Relaxed crystal structures

Os2TaGa (Fm-3m), relaxed in r2SCAN:
{"group": "Fm-3m", "cell": {"a": 6.2}, "sites": [["Os", "8c", 0.25, 0.25, 0.25], ["Ta", "4a", 0, 0, 0], ["Ga", "4b", 0.5, 0.5, 0.5]]}

Os2NbGa (Fm-3m), relaxed in r2SCAN:
{"group": "Fm-3m", "cell": {"a": 6.204}, "sites": [["Os", "8c", 0.25, 0.25, 0.25], ["Nb", "4a", 0, 0, 0], ["Ga", "4b", 0.5, 0.5, 0.5]]}

MgIr2Ga (Fm-3m), relaxed in r2SCAN:
{"group": "Fm-3m", "cell": {"a": 6.08}, "sites": [["Ir", "8c", 0.25, 0.25, 0.25], ["Mg", "4a", 0, 0, 0], ["Ga", "4b", 0.5, 0.5, 0.5]]}

Ir2ZnGa (Fm-3m), relaxed in r2SCAN:
{"group": "Fm-3m", "cell": {"a": 6.016}, "sites": [["Ir", "8c", 0.25, 0.25, 0.25], ["Zn", "4a", 0, 0, 0], ["Ga", "4b", 0.5, 0.5, 0.5]]}
